Relaxed structures: In0.75Ga0.25As0.625P0.375/In0.5Al0.5As on In0.625Al0.375As(001)

Each layer is strained to the substrate's lattice, and an alloy is one quasirandom cell.

Bulk In0.75Ga0.25As0.625P0.375, strained in its (001) plane (10 As, 4 Ga, 12 In and 6 P atoms), relaxed in r2SCAN+rVV10:
32
Lattice="8.3835 0 0 0 8.3835 0 0 0 11.7398" pbc="T T T"
In 4.233 4.156 0.645
In 4.232 0.03 0.666
In 8.34 4.2 0.675
In 8.341 8.374 0.698
As 2.117 4.203 2.17
As 2.117 8.374 2.174
As 6.261 0.085 2.297
As 6.262 4.108 2.296
In 2.138 2.093 3.701
Ga 6.241 2.09 3.722
In 2.197 6.294 3.764
In 6.211 6.294 3.764
As 8.289 2.078 5.07
As 4.279 2.085 5.248
As 0.002 6.307 5.188
P 4.218 6.305 5.361
Ga 4.228 4.219 6.595
In 8.346 4.154 6.63
In 8.352 0.041 6.698
Ga 4.223 8.365 6.67
As 2.204 4.196 7.986
P 2.209 8.379 7.982
P 6.173 0.082 8.086
As 6.175 4.108 8.097
Ga 6.187 2.042 9.467
In 2.176 2.053 9.472
In 2.134 6.331 9.52
In 6.255 6.332 9.518
As 8.276 2.08 10.829
P 4.292 2.079 10.897
P 8.373 6.301 10.946
P 4.206 6.297 11.006

A superlattice of the two layers (12 Al, 41 As, 5 Ga, 31 In and 7 P atoms), relaxed in r2SCAN:
96
Lattice="8.3835 0 0 0 8.3835 0 0 0 35.0321" pbc="T T T"
In 4.224 4.202 0.732
In 4.225 8.381 0.668
In 8.34 8.368 0.735
In 8.339 4.209 0.754
As 2.11 4.241 2.241
As 2.123 8.336 2.199
As 6.248 0.09 2.316
As 6.26 4.107 2.359
In 2.144 2.081 3.702
Ga 6.235 2.082 3.759
In 2.187 6.307 3.842
In 6.212 6.307 3.798
As 8.297 2.073 5.084
As 8.371 6.312 5.238
As 4.271 2.082 5.271
P 4.224 6.31 5.397
Ga 4.227 4.217 6.614
In 8.351 0.052 6.727
In 8.345 4.145 6.652
Ga 4.223 8.368 6.692
As 2.206 4.197 8.003
P 2.21 8.381 7.995
P 6.169 0.086 8.1
As 6.171 4.106 8.115
Ga 6.182 2.038 9.473
In 2.182 2.05 9.479
In 2.138 6.336 9.528
In 6.25 6.337 9.528
As 8.275 2.075 10.813
P 4.294 2.065 10.904
P 8.375 6.308 10.941
P 4.205 6.312 11.024
In 4.235 0.038 12.443
In 4.235 4.15 12.363
In 8.342 4.195 12.378
In 8.345 8.382 12.425
As 2.097 0.018 13.93
As 2.111 4.173 13.863
As 6.272 4.102 13.989
As 6.292 0.089 14.051
Ga 6.278 2.117 15.444
In 2.165 6.265 15.428
In 2.113 2.119 15.468
In 6.235 6.267 15.47
As 4.309 2.098 16.946
As 8.274 2.191 16.882
As 0.017 6.194 16.915
P 4.19 6.286 16.993
In 8.348 0.002 18.339
Al 4.226 4.238 18.253
Al 8.351 4.195 18.298
Al 4.228 8.335 18.258
As 2.11 4.172 19.541
As 2.228 0.014 19.665
As 6.274 4.292 19.657
As 6.152 8.283 19.781
In 2.139 6.246 21.15
In 2.155 2.134 21.182
In 6.241 2.133 21.175
Al 6.253 6.25 21.158
As 8.281 6.282 22.534
As 0.004 2.09 22.656
As 4.306 6.168 22.658
As 4.199 2.199 22.801
Al 4.225 4.226 24.162
In 8.345 4.225 24.155
In 4.228 8.336 24.162
In 8.344 8.34 24.155
As 2.202 4.305 25.546
As 6.173 4.194 25.663
As 2.094 8.276 25.665
As 6.287 0 25.781
In 2.137 2.134 27.042
Al 2.132 6.252 27.032
Al 6.254 6.254 27.04
Al 6.252 2.131 27.051
As 0.001 6.163 28.299
As 8.278 2.21 28.424
As 4.194 6.284 28.436
As 4.305 2.097 28.557
Al 4.222 4.228 29.837
Al 8.351 4.23 29.811
Al 4.223 8.346 29.838
In 8.348 8.339 29.78
As 2.085 4.208 31.096
As 6.297 4.314 31.209
As 2.178 8.373 31.181
As 6.201 8.269 31.294
In 2.093 2.124 32.679
In 6.288 2.122 32.683
In 2.1 6.266 32.727
Al 6.281 6.268 32.717
As 0.001 2.103 34.238
As 4.188 2.124 34.211
As 4.306 6.262 34.163
As 8.267 6.283 34.168
